Relaxed structures from a DFT study of gaseous IrOF3; name: trifluorooxoiridium

They can include metastable forms and fragments. An ion may have rearranged or come apart. Learned potentials proposed many of the starting structures.

The neutral form of IrOF3 (3 F, 1 Ir and 1 O atoms, singlet), relaxed in ωB97X-D3(BJ):
5
pbc="F F F"
Ir -0.201 -0.002 0.001
O -1.469 0.803 -0.633
F 0.017 0.8 1.676
F 1.625 -0.17 0.139
F 0.028 -1.431 -1.184

The cation of IrOF3 (3 F, 1 Ir and 1 O atoms, charge +1, doublet), relaxed in ωB97X-D3(BJ):
5
pbc="F F F"
Ir -0.049 0.267 0.023
O -1.244 0.981 -0.835
F -0.365 -0.149 1.753
F 1.647 0.418 -0.582
F 0.011 -1.517 -0.359

The anion of IrOF3 (3 F, 1 Ir and 1 O atoms, charge -1, quartet), relaxed in ωB97X-D3(BJ):
5
pbc="F F F"
Ir -0.074 0.015 -0.012
O -1.78 0.35 -0.287
F 0.046 1.297 1.386
F 1.828 -0.359 0.294
F -0.02 -1.302 -1.38
